Relaxed structures from a DFT study of a free-standing (-111) film of 5 cation layers cut from monoclinic (P21/c) Hf0.5Zr0.5O2; Hf and Zr in alternate planes, with 1 HCl taken up on each face per 44 Å² cell

They can include metastable forms, forms that only their symmetry keeps from distorting, and reference structures, such as a clean host or a free molecule. Many lattices were held, and may come from another functional. Learned potentials proposed many of the starting structures, and made any amorphous part.

A film (2 Cl, 2 H, 10 Hf, 40 O and 10 Zr atoms), relaxed in r2SCAN+rVV10:
64
Lattice="6.7262 0 0 3.2387 6.5365 0 0 0 30.9" pbc="T T F"
Cl 5.528 6.038 7.004
H 8.082 4.851 7.083
O 8.394 4.351 7.846
O 5.515 3.437 8.483
O 6.767 0.094 8.678
O 3.339 2.296 8.749
Zr 3.634 4.463 8.806
Zr 2.039 0.814 9.247
Hf 5.33 1.496 9.19
Hf 7.028 4.428 9.491
O 7.267 6.46 9.458
O 7.343 2.28 9.864
O 5.096 5.34 10.093
O 2.352 4.423 10.366
O 5.134 1.921 11.108
O 2.357 1.115 11.448
O 6.872 4.24 11.642
Zr 7.123 2.035 11.984
O 3.417 6.521 12.062
Hf 5.37 5.639 12.23
Zr 8.855 4.974 12.368
O 4.081 4.073 12.564
Hf 3.842 2.043 12.688
O 7.33 6.393 12.968
O 1.891 2.96 13.194
O 5.796 2.115 13.563
O 5.142 6.093 14.217
O 9.091 5.266 14.6
O 3.613 1.843 14.817
Zr 7.108 6.172 15.124
O 6.908 4.129 15.203
Hf 2.124 3.261 15.385
Zr 5.604 2.581 15.549
O 0.844 1.69 15.704
Hf 3.857 6.198 15.808
O 4.093 4.01 16.115
O 5.381 0.572 16.349
O 5.801 6.244 16.705
O 1.905 3.697 17.366
O 5.854 2.881 17.756
O 3.619 5.998 17.958
O 3.669 1.748 18.328
Zr 3.878 3.795 18.256
Hf 5.608 0.868 18.55
Zr 2.356 0.209 18.695
O 7.575 5.842 18.859
Hf 7.333 3.804 18.958
O 0.839 1.619 19.289
O 5.39 4.725 19.5
O 2.564 3.873 19.832
O 5.353 1.419 20.531
O 2.635 0.504 20.847
O 7.093 3.579 21.081
O 3.685 5.907 21.392
Zr 7.422 1.409 21.463
Hf 5.672 5.037 21.659
Zr 2.371 4.357 21.764
Hf 4.101 1.401 22.076
O 4.398 3.529 22.133
O 7.635 5.777 22.279
O 2.223 2.392 22.475
O 5.982 1.459 23.097
H 6.264 0.896 23.828
Cl 5.247 6.222 23.896

A film (2 Cl, 2 H, 10 Hf, 40 O and 10 Zr atoms), relaxed in r2SCAN+rVV10:
64
Lattice="6.7262 0 0 3.2387 6.5365 0 0 0 31.4" pbc="T T F"
Cl 5.541 6.024 6.986
H 8.089 4.838 7.06
O 8.403 4.339 7.823
O 5.524 3.423 8.462
O 0.049 0.082 8.657
O 3.348 2.283 8.73
Zr 3.643 4.45 8.783
Zr 2.046 0.804 9.23
Hf 5.338 1.484 9.174
O 7.276 6.447 9.443
Hf 7.037 4.414 9.469
O 7.35 2.268 9.847
O 5.104 5.327 10.07
O 2.361 4.409 10.342
O 5.142 1.911 11.091
O 2.364 1.105 11.429
O 6.882 4.227 11.621
Zr 7.128 2.022 11.972
O 3.423 6.508 12.037
Hf 5.379 5.628 12.201
Zr 8.863 4.961 12.343
O 4.089 4.062 12.54
Hf 3.851 2.033 12.671
O 7.339 6.382 12.943
O 1.899 2.948 13.179
O 5.803 2.106 13.552
O 5.146 6.085 14.185
O 9.096 5.25 14.574
O 3.618 1.832 14.798
Zr 7.116 6.161 15.091
O 6.917 4.118 15.186
Hf 2.131 3.246 15.368
Zr 5.605 2.585 15.545
O 0.85 1.68 15.701
Hf 3.865 6.18 15.775
O 4.084 4.001 16.102
O 5.385 0.56 16.314
O 5.803 6.228 16.659
O 1.908 3.679 17.364
O 5.853 2.883 17.75
O 3.626 5.984 17.933
O 3.659 1.742 18.289
Zr 3.844 3.785 18.28
Hf 5.613 0.864 18.484
Zr 2.361 0.208 18.639
O 7.559 5.836 18.802
Hf 7.389 3.8 18.971
O 0.824 1.605 19.249
O 5.4 4.701 19.483
O 2.579 3.918 19.89
O 5.347 1.318 20.474
O 2.556 0.466 20.768
O 7.106 3.536 21.11
Zr 7.368 1.368 21.412
Hf 5.601 4.957 21.52
O 3.699 5.869 21.648
Hf 4.064 1.348 22.006
Zr 2.316 4.29 22.049
O 4.369 3.434 22.056
O 7.314 5.773 22.38
O 2.178 2.226 22.518
O 5.906 1.325 23.048
H 6.055 0.571 23.653
Cl 2.724 4.876 24.414

A film (2 Cl, 2 H, 10 Hf, 40 O and 10 Zr atoms), relaxed in r2SCAN+rVV10:
64
Lattice="6.7262 0 0 3.2387 6.5365 0 0 0 31.6" pbc="T T F"
Cl 4.152 4.966 6.999
H 8.18 4.435 7.644
O 8.348 4.271 8.575
O 5.574 3.474 9.176
O 0.184 0.251 9.308
Zr 3.659 4.484 9.35
O 3.357 2.4 9.54
O 7.198 6.522 9.745
Hf 5.357 1.551 9.834
Zr 2.035 0.913 10.043
Hf 7.045 4.502 10.188
O 7.35 2.366 10.637
O 5.132 5.414 10.745
O 9.018 4.675 11.013
O 5.122 1.807 11.784
O 2.366 1.12 12.137
O 6.852 4.27 12.356
Zr 7.099 2.058 12.697
O 0.199 0.019 12.839
Hf 5.357 5.642 12.93
Zr 8.852 4.99 13.023
O 4.063 4.068 13.155
Hf 3.844 2.051 13.384
O 7.329 6.409 13.673
O 1.896 2.972 13.876
O 5.766 2.2 14.25
O 5.152 6.025 14.926
O 9.093 5.253 15.307
O 3.608 1.836 15.509
Zr 7.112 6.157 15.818
O 6.914 4.121 15.944
Hf 2.122 3.256 16.082
Zr 5.6 2.571 16.26
O 0.836 1.671 16.353
Hf 3.858 6.184 16.51
O 4.093 3.995 16.824
O 5.38 0.566 17.05
O 5.8 6.257 17.404
O 1.909 3.651 18.072
O 5.857 2.86 18.461
O 3.618 5.978 18.657
O 3.675 1.728 19.048
Zr 3.878 3.773 18.961
Hf 5.608 0.847 19.255
Zr 2.358 0.187 19.398
O 7.577 5.817 19.552
Hf 7.335 3.781 19.663
O 0.84 1.595 19.994
O 5.391 4.705 20.203
O 2.564 3.857 20.537
O 5.356 1.391 21.239
O 2.637 0.481 21.552
O 7.092 3.556 21.784
O 3.686 5.884 22.097
Zr 0.696 1.385 22.167
Hf 5.673 5.014 22.363
Zr 2.371 4.333 22.47
Hf 4.101 1.378 22.783
O 4.399 3.505 22.836
O 7.636 5.753 22.986
O 2.223 2.37 23.179
O 5.983 1.437 23.803
H 6.267 0.875 24.534
Cl 5.249 6.201 24.601
